Relaxed structures from a DFT study of these cases:
- MoCl5 adsorbed on a full inhibitor layer of 2,2,6,6-tetramethyl-3,5-heptanedione (enol) (bound by Hthd + OH* → C11H19O2* + H2O; 1.4 per nm²) on amorphous SiO2 with 4.1 OH per nm²
- the reaction O-H* + MoCl5 → O-MoCl4* + HCl at a full inhibitor layer of 2,2,6,6-tetramethyl-3,5-heptanedione (enol) (bound by Hthd + OH* → C11H19O2* + H2O; 1.4 per nm²) on amorphous SiO2 with 4.1 OH per nm²
- the reaction [C11H19O2]* + MoCl5 → Cl* + [C11H19O2]MoCl4 at a full inhibitor layer of 2,2,6,6-tetramethyl-3,5-heptanedione (enol) (bound by Hthd + OH* → C11H19O2* + H2O; 1.4 per nm²) on amorphous SiO2 with 4.1 OH per nm²
- MoCl5 adsorbed on a full inhibitor layer of 2,2,6,6-tetramethyl-3,5-heptanedione (enol) (bound by Hthd + OH* → C11H19O2* + H2O; 1.4 per nm²), less one molecule per cell, on amorphous SiO2 with 4.1 OH per nm²
- the reaction O-H* + MoCl5 → O-MoCl4* + HCl at a full inhibitor layer of 2,2,6,6-tetramethyl-3,5-heptanedione (enol) (bound by Hthd + OH* → C11H19O2* + H2O; 1.4 per nm²), less one molecule per cell, on amorphous SiO2 with 4.1 OH per nm²
- the reaction [C11H19O2]* + MoCl5 → Cl* + [C11H19O2]MoCl4* at a full inhibitor layer of 2,2,6,6-tetramethyl-3,5-heptanedione (enol) (bound by Hthd + OH* → C11H19O2* + H2O; 1.4 per nm²), less one molecule per cell, on amorphous SiO2 with 4.1 OH per nm²

They can include metastable forms and reference structures, such as a clean host or a free molecule. Learned potentials proposed many of the starting structures, and made any amorphous part.

A slab (C22Cl5H48MoO62Si29, net moment 1 μB), relaxed in r2SCAN+rVV10 with the first 34 atoms held:
167
Lattice="12.0481 0 0 -0.1842 12.0409 0 0 0 30" pbc="T T F"
H 6.495 8.504 6
H 1.397 2.37 6.221
H 5.891 4.253 6.189
H 11.44 11.547 6.236
O 0.269 11.591 6.618
O 0.771 2.226 6.933
O 8.161 3.645 7.092
H 10.633 4.226 7.212
Si 6.606 3.958 7.436
Si 6.571 8.685 7.449
Si 0.771 0.764 7.654
O 7.192 10.182 7.744
H 2.94 4.14 7.884
Si 9.444 3.98 8.027
O 5.941 2.668 8.148
O 7.549 7.546 8.092
O 5.076 8.57 8.086
O 2.237 0.405 8.21
O 6.488 5.182 8.481
O 9.145 0.083 8.704
O 11.695 0.874 8.784
O 9.067 5.368 8.81
O 3.884 10.753 8.875
O 9.703 2.679 8.951
Si 7.654 6.183 8.968
Si 7.948 10.878 9.001
Si 3.326 0.06 9.346
Si 10.2 1.178 9.301
Si 4.285 9.267 9.312
O 8.806 9.659 9.647
O 2.968 8.441 9.835
O 6.863 11.426 10.101
O 5.329 9.28 10.562
O 2.308 11.819 10.685
Si 2.971 4.295 9.33
O 2.949 5.887 9.495
O 4.475 1.163 9.661
Si 5.35 2.526 9.677
O 4.343 3.742 9.984
O 1.737 3.586 10.113
O 7.352 6.431 10.552
Si 2.813 7.034 10.593
O 10.276 1.06 10.896
O 6.471 2.648 10.878
Si 9.212 9.483 11.214
O 1.365 6.853 11.309
O 10.694 10.029 11.452
O 11.697 3.196 11.603
Si 1.26 3.321 11.644
O 4.109 7.031 11.587
Si 7.091 11.458 11.7
O 9.002 3.158 11.772
O 8.998 7.982 11.763
Si 4.935 8.41 11.908
Si 10.399 2.289 11.954
Si 7.65 7.099 11.999
Si 2.014 0.337 12.113
O 7.827 0.853 12.143
Si 7.574 2.436 12.06
O 8.223 10.397 12.105
O 2.012 1.968 12.182
O 0.315 11.905 12.281
O 6.381 7.999 12.496
O 1.661 4.613 12.572
Si 11.468 10.65 12.728
O 5.836 11.14 12.663
Si 1.138 6.147 12.764
O 3.896 9.268 12.808
O 7.892 6.057 13.216
O 0.376 9.408 13.153
O 2.744 11.667 13.255
O 10.514 1.711 13.407
O 11.702 6.127 13.436
O 7.242 2.798 13.646
O 1.925 7.199 13.743
Si 3.343 10.308 13.92
O 10.498 11.243 13.877
H 8.584 3.939 14.307
Si 1.152 8.546 14.276
Si 5.975 11.139 14.306
H 1.853 2.891 14.353
H 8.02 10.223 14.496
O 6.297 0.632 14.735
Si 10.465 0.651 14.697
Si 8.412 6.059 14.767
H 5.417 8.095 14.778
O 7.126 10.149 14.846
Si 7.442 1.726 14.897
H 4.844 6.427 14.868
Si 11.241 6.65 14.933
O 9.673 7.061 14.855
O 2.249 9.568 14.872
O 4.56 10.669 14.902
O 8.888 1.07 15.044
O 8.865 4.508 15.044
H 3 0.981 15.197
O 11.876 1.504 15.265
C 1.764 3.362 15.324
C 4.789 7.409 15.341
H 3.759 7.743 15.299
O 0.037 8.004 15.308
H 0.853 3.954 15.355
H 2.62 4.03 15.452
O 7.184 6.513 15.722
O 11.526 5.527 16.046
C 3.022 1.417 16.194
O 10.289 11.696 16.21
C 0.574 1.401 16.333
H 3.92 2.034 16.27
O 7.038 2.433 16.341
C 1.785 2.306 16.416
H 9.332 3.703 16.461
H 10.268 9.207 16.453
H 10.892 5.573 16.794
C 5.226 7.362 16.798
H 3.097 0.611 16.924
C 6.68 6.925 16.889
H 5.752 9.471 17.012
H 4.415 5.359 17.11
C 11.148 11.59 17.148
C 0.328 0.461 17.299
H 4.042 9.105 17.264
H 0.773 9.439 17.282
O 9.335 5.936 17.415
H 3.284 6.683 17.431
C 5.059 8.749 17.441
Cl 9.651 2.946 17.521
C 4.323 6.359 17.536
C 10.05 9.396 17.502
H 9.017 9.732 17.575
Cl 7.486 11.822 17.645
C 1.845 2.977 17.796
H 2.739 3.602 17.845
H 0.972 3.614 17.953
H 10.15 8.454 18.031
H 1.002 0.371 18.134
Mo 7.083 1.968 18.133
C 7.346 6.942 18.074
C 11.03 10.412 18.085
C 0.37 9.761 18.242
C 8.668 6.444 18.328
H 5.224 8.715 18.519
H 1.906 2.257 18.613
H 4.561 6.299 18.598
H 1.09 10.429 18.715
Cl 5.079 1.157 18.777
Cl 6.337 4.043 18.779
H 6.781 7.317 18.914
H 0.272 8.884 18.882
H 11.241 7.083 19.033
H 11.025 5.361 19.318
H 9.557 11.323 19.421
C 10.576 10.936 19.46
C 10.765 6.354 19.688
C 9.245 6.523 19.752
H 9.016 8.709 19.832
H 11.233 11.734 19.814
Cl 8.242 1.748 20.108
H 8.923 4.398 20.154
H 10.618 10.124 20.187
C 8.848 7.832 20.45
C 8.69 5.364 20.597
H 7.611 5.434 20.724
H 11.186 6.464 20.689
H 7.795 7.824 20.738
H 9.431 7.939 21.368
H 9.154 5.409 21.586

A slab (C22Cl4H47MoO62Si29, net moment 1 μB), relaxed in r2SCAN+rVV10 with the first 34 atoms held:
165
Lattice="12.0481 0 0 -0.1842 12.0409 0 0 0 30" pbc="T T F"
H 6.495 8.504 6
H 1.397 2.37 6.221
H 5.891 4.253 6.189
H 11.44 11.547 6.235
O 0.269 11.591 6.618
O 0.771 2.226 6.933
O 8.161 3.645 7.092
H 10.633 4.226 7.212
Si 6.606 3.958 7.436
Si 6.571 8.685 7.449
Si 0.771 0.764 7.654
O 7.192 10.182 7.744
H 2.94 4.14 7.884
Si 9.444 3.98 8.027
O 5.941 2.668 8.148
O 7.549 7.546 8.092
O 5.076 8.57 8.086
O 2.237 0.405 8.21
O 6.488 5.182 8.481
O 9.145 0.083 8.704
O 11.695 0.874 8.784
O 9.067 5.368 8.81
O 3.884 10.753 8.875
O 9.703 2.679 8.951
Si 7.654 6.183 8.968
Si 7.948 10.878 9.001
Si 3.326 0.06 9.346
Si 10.2 1.178 9.301
Si 4.285 9.267 9.312
O 8.806 9.659 9.647
O 2.968 8.441 9.835
O 6.863 11.426 10.101
O 5.329 9.28 10.562
O 2.308 11.819 10.685
Si 2.979 4.297 9.333
O 3.004 5.892 9.475
O 4.479 1.156 9.659
Si 5.348 2.52 9.664
O 4.343 3.729 9.99
O 1.743 3.621 10.142
O 7.346 6.447 10.537
Si 2.85 7.027 10.583
O 6.511 2.652 10.81
O 10.28 1.043 10.892
Si 9.207 9.494 11.22
O 1.406 6.818 11.289
O 10.683 10.043 11.49
O 11.712 3.167 11.62
O 4.136 7.037 11.587
Si 1.276 3.311 11.67
Si 7.088 11.485 11.705
O 9.031 3.162 11.803
O 9.016 7.986 11.753
Si 4.971 8.406 11.92
Si 10.418 2.255 11.956
Si 7.57 2.456 12.019
Si 7.679 7.091 11.983
Si 2.015 0.31 12.127
O 7.864 0.877 12.118
O 8.19 10.389 12.106
O 2.022 1.945 12.175
O 0.313 11.888 12.331
O 6.416 7.986 12.503
O 1.656 4.592 12.623
Si 1.153 6.143 12.748
O 5.839 11.256 12.706
Si 11.439 10.652 12.786
O 3.977 9.257 12.868
O 7.958 5.991 13.121
O 11.686 6.193 13.333
O 0.334 9.415 13.254
O 2.746 11.629 13.261
O 10.508 1.677 13.406
O 7.093 2.857 13.534
H 9.312 3.892 13.633
O 1.932 7.189 13.741
O 10.424 11.241 13.904
Si 3.373 10.294 13.956
Si 1.151 8.516 14.322
Si 5.957 11.296 14.354
H 1.947 2.346 14.463
O 9.251 4.224 14.539
H 8.018 10.373 14.48
Si 8.583 5.695 14.595
Si 10.343 0.65 14.711
H 5.313 6.696 14.715
O 6.225 0.795 14.816
Si 7.383 1.91 14.838
Si 11.296 6.545 14.902
O 2.288 9.517 14.894
O 7.159 10.38 14.915
O 4.567 10.738 14.939
O 8.794 1.193 15.032
O 9.697 6.825 14.95
H 1.075 3.683 15.229
H 5.956 8.272 15.211
O 11.751 1.398 15.343
O 0.043 7.917 15.344
C 1.867 2.95 15.362
H 2.813 3.48 15.493
C 5.285 7.461 15.491
H 4.268 7.852 15.545
O 7.368 5.741 15.679
H 2.429 0.231 15.776
O 11.766 5.347 15.859
O 10.01 11.68 16.22
O 7.028 2.744 16.268
H 3.657 1.333 16.388
H 4.921 4.879 16.401
H 11.047 4.953 16.404
C 0.297 1.359 16.503
C 2.663 0.932 16.58
C 1.622 2.074 16.584
H 9.924 9.09 16.732
C 7.087 6.367 16.831
C 5.661 6.882 16.858
C 4.754 5.666 17.14
H 3.708 5.977 17.071
O 9.566 4.901 17.193
C 10.69 11.684 17.298
H 8.561 9.992 17.391
H 2.683 0.381 17.52
C 11.877 0.588 17.537
H 0.237 9.486 17.617
C 9.514 9.527 17.644
H 0.842 3.651 17.842
H 6.12 8.793 17.794
C 1.667 2.936 17.85
H 2.597 3.503 17.873
C 7.934 6.427 17.895
C 5.444 7.946 17.935
H 4.421 8.319 17.863
Mo 6.964 2.219 17.989
Cl 6.592 11.987 17.998
H 4.932 5.255 18.135
C 9.169 5.69 18.062
H 11.129 7.407 18.149
H 11.938 5.854 18.255
C 10.473 10.539 18.264
H 9.325 8.723 18.351
H 0.367 0.575 18.469
Cl 9.162 1.898 18.453
C 11.852 9.904 18.529
Cl 4.769 2.18 18.672
H 7.572 6.985 18.743
H 1.611 2.348 18.768
C 11.329 6.566 18.809
H 5.579 7.548 18.942
H 0.507 10.623 18.948
H 10.88 3.9 19.183
C 10.04 5.897 19.319
H 11.735 9.103 19.254
H 8.897 11.397 19.508
Cl 7.077 3.874 19.585
C 9.917 11.032 19.61
H 11.911 6.921 19.663
C 10.462 4.561 19.939
H 10.529 11.828 20.038
H 9.147 7.761 20.069
H 9.918 10.192 20.308
H 9.63 4.051 20.422
C 9.378 6.748 20.402
H 11.232 4.757 20.689
H 8.456 6.286 20.763
H 10.058 6.833 21.253

A slab (C11Cl5H30MoO61Si29, net moment 1 μB), relaxed in r2SCAN+rVV10 with the first 34 atoms held:
137
Lattice="12.0481 0 0 -0.1842 12.0409 0 0 0 27.5" pbc="T T F"
H 6.495 8.504 6
H 1.397 2.37 6.221
H 5.891 4.253 6.189
H 11.44 11.547 6.235
O 0.269 11.591 6.618
O 0.771 2.226 6.933
O 8.161 3.645 7.092
H 10.633 4.226 7.212
Si 6.606 3.958 7.436
Si 6.571 8.685 7.449
Si 0.771 0.764 7.654
O 7.192 10.182 7.743
H 2.94 4.14 7.884
Si 9.444 3.98 8.027
O 5.941 2.668 8.148
O 7.549 7.546 8.092
O 5.076 8.57 8.086
O 2.237 0.405 8.21
O 6.488 5.182 8.481
O 9.145 0.083 8.704
O 11.695 0.874 8.784
O 9.067 5.368 8.81
O 3.884 10.753 8.875
O 9.703 2.679 8.951
Si 7.654 6.183 8.968
Si 7.948 10.878 9
Si 3.326 0.06 9.347
Si 10.2 1.178 9.301
Si 4.285 9.267 9.312
O 8.806 9.659 9.647
O 2.968 8.441 9.835
O 6.863 11.426 10.101
O 5.329 9.28 10.562
O 2.308 11.819 10.685
Si 2.983 4.292 9.337
O 2.999 5.889 9.469
O 4.477 1.159 9.663
Si 5.354 2.521 9.662
O 4.353 3.734 9.989
O 1.765 3.61 10.171
O 7.325 6.419 10.537
Si 2.849 7.022 10.579
O 6.531 2.66 10.787
O 10.309 1.041 10.897
Si 9.221 9.494 11.212
O 1.412 6.791 11.298
O 10.715 9.993 11.491
O 11.733 3.158 11.649
O 4.138 7.034 11.579
Si 1.293 3.293 11.696
O 9.008 7.978 11.71
Si 7.107 11.485 11.712
O 9.067 3.15 11.757
Si 7.662 7.108 11.95
Si 4.962 8.408 11.912
Si 10.432 2.253 11.979
Si 7.61 2.475 11.981
Si 2.025 0.293 12.136
O 7.865 0.888 12.105
O 8.222 10.402 12.092
O 2.023 1.925 12.217
O 0.34 11.826 12.347
O 6.415 8.016 12.48
O 1.669 4.569 12.662
O 5.874 11.249 12.741
Si 1.171 6.122 12.762
Si 11.465 10.591 12.793
O 3.975 9.251 12.87
O 7.939 6.083 13.174
O 11.701 6.176 13.35
O 0.323 9.345 13.307
O 2.762 11.619 13.27
O 10.571 1.66 13.439
O 7.141 2.901 13.486
O 1.972 7.162 13.739
O 10.453 11.19 13.907
Si 3.38 10.283 13.964
Si 1.196 8.469 14.356
Si 5.949 11.348 14.385
Si 10.265 0.573 14.669
Si 8.21 6.594 14.695
O 6.171 0.857 14.828
Si 7.355 1.943 14.789
O 9.71 7.21 14.759
O 8.731 1.134 14.932
H 2.395 1.48 14.862
Si 11.208 6.623 14.855
O 2.311 9.498 14.909
O 4.571 10.735 14.944
O 7.169 10.451 14.96
H 1.295 2.842 15.119
H 7.157 8.577 15.098
O 7.141 7.624 15.293
O 0.139 7.816 15.405
H 7.932 10.841 15.417
O 11.544 1.242 15.573
C 2.044 2.209 15.591
O 8.177 5.258 15.655
H 7.473 3.905 15.821
H 2.896 2.831 15.872
H 10.591 4.757 15.913
O 11.313 5.391 15.901
O 7.188 2.97 16.077
O 9.652 11.471 16.168
C 0.243 0.733 16.524
H 8.142 5.466 16.614
H 8.944 8.842 16.678
C 1.496 1.522 16.844
H 2.597 11.797 16.81
C 10.444 11.099 17.094
C 11.726 11.661 17.232
C 2.577 0.618 17.447
H 0.36 3.293 17.435
H 3.504 1.187 17.54
H 7.874 10.016 17.462
H 11.423 8.574 17.589
C 8.724 9.352 17.616
Cl 6.617 0.515 17.947
Cl 9.405 2.325 17.945
C 1.081 2.6 17.868
Cl 5.036 3.416 18.021
H 0.329 11.293 18.004
C 9.95 10.099 18.125
H 1.966 3.169 18.159
Mo 7.179 2.72 18.294
H 8.427 8.598 18.348
H 2.313 0.262 18.443
C 11.05 9.086 18.476
Cl 7.763 5.017 18.618
H 0.645 2.153 18.763
H 11.894 9.549 18.99
H 10.629 8.339 19.152
H 8.791 11.627 19.177
C 9.585 10.908 19.387
H 10.447 11.447 19.781
H 9.227 10.218 20.155
Cl 7.185 2.421 20.524

A slab (C11Cl5H30MoO61Si29, net moment 1 μB), relaxed in r2SCAN+rVV10 with the first 34 atoms held:
137
Lattice="12.0481 0 0 -0.1842 12.0409 0 0 0 27.5" pbc="T T F"
H 6.495 8.504 6
H 1.397 2.37 6.221
H 5.891 4.253 6.189
H 11.44 11.547 6.235
O 0.269 11.591 6.618
O 0.771 2.226 6.933
O 8.161 3.645 7.092
H 10.633 4.226 7.212
Si 6.606 3.958 7.436
Si 6.571 8.685 7.449
Si 0.771 0.764 7.654
O 7.192 10.182 7.743
H 2.94 4.14 7.884
Si 9.444 3.98 8.027
O 5.941 2.668 8.148
O 7.549 7.546 8.092
O 5.076 8.57 8.086
O 2.237 0.405 8.21
O 6.488 5.182 8.481
O 9.145 0.083 8.704
O 11.695 0.874 8.784
O 9.067 5.368 8.81
O 3.884 10.753 8.875
O 9.703 2.679 8.951
Si 7.654 6.183 8.968
Si 7.948 10.878 9
Si 3.326 0.06 9.347
Si 10.2 1.178 9.301
Si 4.285 9.267 9.312
O 8.806 9.659 9.647
O 2.968 8.441 9.835
O 6.863 11.426 10.101
O 5.329 9.28 10.562
O 2.308 11.819 10.685
Si 2.986 4.287 9.337
O 3.007 5.885 9.463
O 4.478 1.157 9.663
Si 5.359 2.517 9.665
O 4.353 3.728 9.992
O 1.765 3.612 10.175
O 7.312 6.442 10.527
Si 2.861 7.019 10.571
O 6.535 2.655 10.789
O 10.31 1.046 10.899
Si 9.22 9.497 11.211
O 1.423 6.784 11.29
O 10.714 10 11.485
O 4.148 7.029 11.572
O 11.732 3.156 11.664
Si 1.292 3.286 11.698
O 9.014 7.98 11.71
Si 7.1 11.48 11.714
O 9.061 3.14 11.791
Si 7.666 7.111 11.943
Si 4.969 8.405 11.913
Si 10.429 2.245 11.994
Si 7.599 2.466 12
Si 2.026 0.289 12.137
O 7.865 0.879 12.108
O 8.219 10.398 12.091
O 2.023 1.921 12.223
O 0.343 11.82 12.356
O 6.418 8.008 12.5
O 1.678 4.561 12.669
O 5.866 11.238 12.739
Si 1.19 6.116 12.75
Si 11.458 10.591 12.793
O 3.969 9.237 12.867
O 7.964 6.043 13.113
O 11.718 6.147 13.345
O 0.309 9.332 13.299
O 2.768 11.612 13.264
O 10.592 1.646 13.453
O 7.099 2.88 13.495
O 1.971 7.157 13.739
O 10.444 11.179 13.909
Si 3.382 10.276 13.959
Si 1.192 8.47 14.345
Si 5.952 11.319 14.388
Si 10.232 0.558 14.672
Si 8.267 6.393 14.67
O 6.162 0.825 14.839
Si 7.321 1.937 14.811
Si 11.212 6.619 14.829
O 9.703 7.159 14.775
O 8.717 1.154 14.923
O 2.301 9.498 14.901
O 7.157 10.394 14.933
O 4.567 10.713 14.945
H 2.418 1.307 14.965
H 1.3 2.66 15.14
H 7 8.187 15.15
O 7.11 7.253 15.374
O 0.134 7.807 15.393
H 7.915 10.753 15.424
O 8.448 4.968 15.453
O 11.488 1.189 15.629
C 2.035 2.049 15.665
H 7.539 3.848 15.897
H 11.886 4.705 15.86
H 9.308 4.868 15.897
O 11.172 5.348 15.858
H 2.872 2.681 15.965
O 7.123 2.946 16.108
O 9.566 11.421 16.15
C 0.183 0.611 16.546
H 8.751 8.793 16.659
C 1.437 1.378 16.906
H 2.534 11.653 16.909
C 10.348 10.999 17.062
C 11.654 11.511 17.196
C 2.489 0.468 17.547
H 0.235 3.113 17.486
H 11.233 8.436 17.545
H 7.741 10.015 17.453
C 8.563 9.315 17.597
H 3.412 1.031 17.691
C 0.999 2.46 17.914
H 0.256 11.094 17.945
Cl 6.55 0.479 17.963
Cl 9.329 2.286 17.986
Cl 4.898 3.29 18.025
C 9.823 10.015 18.093
H 1.864 3.064 18.193
Mo 7.089 2.71 18.319
H 8.245 8.574 18.332
C 10.884 8.958 18.436
H 2.176 0.099 18.525
Cl 7.577 4.974 18.511
H 0.58 2.013 18.818
H 11.749 9.383 18.946
H 10.436 8.227 19.11
H 8.734 11.588 19.151
C 9.499 10.838 19.357
H 10.385 11.342 19.746
H 9.12 10.162 20.126
Cl 7.131 2.413 20.546

A slab (C11Cl5H30MoO61Si29, net moment 1 μB), relaxed in r2SCAN+rVV10 with the first 34 atoms held:
137
Lattice="12.0481 0 0 -0.1842 12.0409 0 0 0 27.5" pbc="T T F"
H 6.495 8.504 6
H 1.397 2.37 6.221
H 5.891 4.253 6.189
H 11.44 11.547 6.235
O 0.269 11.591 6.618
O 0.771 2.226 6.933
O 8.161 3.645 7.092
H 10.633 4.226 7.212
Si 6.606 3.958 7.436
Si 6.571 8.685 7.449
Si 0.771 0.764 7.654
O 7.192 10.182 7.743
H 2.94 4.14 7.884
Si 9.444 3.98 8.027
O 5.941 2.668 8.148
O 7.549 7.546 8.092
O 5.076 8.57 8.086
O 2.237 0.405 8.21
O 6.488 5.182 8.481
O 9.145 0.083 8.704
O 11.695 0.874 8.784
O 9.067 5.368 8.81
O 3.884 10.753 8.875
O 9.703 2.679 8.951
Si 7.654 6.183 8.968
Si 7.948 10.878 9
Si 3.326 0.06 9.347
Si 10.2 1.178 9.301
Si 4.285 9.267 9.312
O 8.806 9.659 9.647
O 2.968 8.441 9.835
O 6.863 11.426 10.101
O 5.329 9.28 10.562
O 2.308 11.819 10.685
Si 2.985 4.292 9.337
O 2.998 5.889 9.468
O 4.477 1.159 9.663
Si 5.356 2.52 9.663
O 4.355 3.734 9.991
O 1.768 3.606 10.171
O 7.326 6.416 10.538
Si 2.85 7.022 10.579
O 6.535 2.658 10.784
O 10.309 1.039 10.898
Si 9.222 9.494 11.213
O 1.413 6.792 11.298
O 10.714 9.998 11.496
O 11.736 3.154 11.647
O 4.141 7.032 11.576
Si 1.295 3.291 11.697
O 9.014 7.976 11.707
Si 7.105 11.483 11.713
O 9.07 3.147 11.764
Si 7.667 7.106 11.949
Si 4.965 8.405 11.912
Si 10.435 2.249 11.981
Si 7.61 2.473 11.981
Si 2.027 0.292 12.138
O 7.866 0.886 12.105
O 8.22 10.399 12.092
O 2.026 1.924 12.222
O 0.342 11.826 12.355
O 6.419 8.014 12.477
O 1.666 4.569 12.662
O 5.871 11.25 12.741
Si 1.169 6.123 12.762
Si 11.464 10.592 12.801
O 3.981 9.244 12.875
O 7.945 6.082 13.173
O 11.698 6.177 13.348
O 0.32 9.344 13.314
O 2.769 11.609 13.262
O 10.583 1.659 13.443
O 7.132 2.901 13.482
O 1.97 7.161 13.739
O 10.452 11.19 13.917
Si 3.385 10.277 13.965
Si 1.196 8.467 14.359
Si 5.948 11.348 14.386
Si 10.255 0.575 14.671
Si 8.212 6.598 14.695
O 6.167 0.857 14.83
Si 7.346 1.948 14.788
O 9.709 7.223 14.759
O 8.726 1.144 14.926
Si 11.205 6.626 14.854
O 2.314 9.494 14.909
O 4.572 10.735 14.947
H 2.457 1.248 14.977
H 1.376 2.654 15.041
O 7.172 10.452 14.954
H 7.151 8.58 15.087
O 7.135 7.626 15.284
O 0.142 7.812 15.409
H 7.93 10.832 15.43
O 11.509 1.234 15.609
C 2.085 2.053 15.61
O 8.183 5.263 15.654
H 7.467 3.91 15.815
H 2.935 2.684 15.879
H 10.574 4.764 15.914
O 11.301 5.393 15.899
O 7.175 2.978 16.072
O 9.61 11.453 16.173
C 0.204 0.706 16.555
H 8.144 5.465 16.616
H 8.827 8.839 16.724
C 1.448 1.497 16.889
C 10.394 11.072 17.1
H 2.542 11.777 17.084
H 0.307 3.329 17.242
C 11.683 11.623 17.242
H 7.806 10.063 17.497
C 2.474 0.643 17.639
H 11.302 8.519 17.561
C 8.633 9.372 17.654
H 3.392 1.221 17.762
C 0.995 2.675 17.778
Cl 6.584 0.538 17.964
Cl 9.371 2.325 17.964
Cl 5.012 3.453 17.993
H 0.281 11.242 18.013
H 1.872 3.263 18.057
C 9.889 10.085 18.139
Mo 7.147 2.745 18.297
H 8.319 8.642 18.402
C 10.967 9.037 18.46
H 2.132 0.363 18.637
Cl 7.754 5.038 18.609
H 0.513 2.321 18.692
H 11.839 9.467 18.953
H 10.539 8.299 19.142
H 8.789 11.635 19.219
C 9.57 10.898 19.41
H 10.453 11.416 19.789
H 9.213 10.213 20.183
Cl 7.121 2.467 20.529

A slab (C11H30O61Si29), relaxed in r2SCAN+rVV10 with the first 34 atoms held:
131
Lattice="12.0481 0 0 -0.1842 12.0409 0 0 0 27.5" pbc="T T F"
H 6.495 8.504 6
H 1.397 2.37 6.221
H 5.891 4.253 6.189
H 11.44 11.547 6.235
O 0.269 11.591 6.618
O 0.771 2.226 6.933
O 8.161 3.645 7.092
H 10.633 4.226 7.212
Si 6.606 3.958 7.436
Si 6.571 8.685 7.449
Si 0.771 0.764 7.654
O 7.192 10.182 7.743
H 2.94 4.14 7.884
Si 9.444 3.98 8.027
O 5.941 2.668 8.148
O 7.549 7.546 8.092
O 5.076 8.57 8.086
O 2.237 0.405 8.21
O 6.488 5.182 8.481
O 9.145 0.083 8.704
O 11.695 0.874 8.784
O 9.067 5.368 8.81
O 3.884 10.753 8.875
O 9.703 2.679 8.951
Si 7.654 6.183 8.968
Si 7.948 10.878 9
Si 3.326 0.06 9.347
Si 10.2 1.178 9.301
Si 4.285 9.267 9.312
O 8.806 9.659 9.647
O 2.968 8.441 9.835
O 6.863 11.426 10.101
O 5.329 9.28 10.562
O 2.308 11.819 10.685
Si 2.997 4.289 9.334
O 3.025 5.888 9.451
O 4.475 1.157 9.66
Si 5.362 2.513 9.665
O 4.359 3.727 9.993
O 1.771 3.621 10.17
O 7.324 6.424 10.537
Si 2.864 7.016 10.561
O 6.535 2.635 10.786
O 10.316 1.056 10.899
Si 9.207 9.489 11.216
O 1.419 6.777 11.262
O 10.693 10.008 11.506
O 11.721 3.185 11.629
O 4.142 7.027 11.573
Si 1.282 3.294 11.684
O 9.01 7.971 11.712
Si 7.101 11.484 11.713
O 9.045 3.151 11.788
Si 4.965 8.402 11.909
Si 10.422 2.274 11.975
Si 7.59 2.454 12.009
Si 7.664 7.099 11.958
Si 2.019 0.29 12.135
O 7.894 0.872 12.095
O 8.195 10.379 12.096
O 2.001 1.924 12.215
O 0.339 11.817 12.353
O 6.413 8.007 12.489
O 1.659 4.566 12.665
Si 1.173 6.125 12.725
O 5.86 11.265 12.738
Si 11.435 10.609 12.809
O 3.963 9.242 12.857
O 7.946 6.071 13.172
O 11.694 6.172 13.299
O 0.266 9.348 13.341
O 2.757 11.615 13.27
O 10.617 1.697 13.439
O 7.063 2.855 13.486
O 1.952 7.169 13.711
O 10.432 11.237 13.915
Si 3.376 10.273 13.954
Si 1.174 8.467 14.35
Si 5.949 11.326 14.385
Si 10.229 0.63 14.662
Si 8.223 6.504 14.722
Si 11.188 6.616 14.791
O 9.7 7.208 14.766
O 6.188 0.8 14.895
O 8.719 1.199 14.91
H 2.484 1.432 14.916
Si 7.296 1.981 14.86
O 2.295 9.49 14.896
O 7.149 10.379 14.935
O 4.566 10.704 14.938
H 1.296 2.733 15.006
H 7.068 8.417 15.082
O 7.111 7.482 15.337
H 7.95 10.765 15.32
O 0.134 7.769 15.397
H 11.711 4.552 15.536
O 11.473 1.303 15.629
C 2.049 2.185 15.573
O 8.3 5.179 15.668
O 11.138 5.292 15.757
H 2.845 2.875 15.858
H 9.21 4.945 15.909
H 7.359 3.813 16.076
O 7.044 2.893 16.153
O 9.627 11.513 16.173
C 0.238 0.715 16.472
H 9.084 8.739 16.623
C 1.457 1.539 16.831
H 2.654 11.894 16.912
C 10.469 11.063 17.012
C 11.789 11.558 17.069
H 0.168 3.238 17.336
H 7.933 9.886 17.317
C 2.536 0.707 17.523
C 8.803 9.268 17.533
H 3.418 1.329 17.678
H 11.532 8.608 17.723
C 0.958 2.638 17.791
H 0.445 11.115 17.751
H 1.79 3.297 18.045
C 9.97 10.093 18.069
H 8.507 8.528 18.277
H 2.212 0.343 18.5
C 11.081 9.154 18.553
H 0.565 2.206 18.713
H 8.701 11.656 18.915
H 11.867 9.682 19.094
H 10.647 8.428 19.242
C 9.485 10.971 19.241
H 10.304 11.552 19.669
H 9.076 10.325 20.02
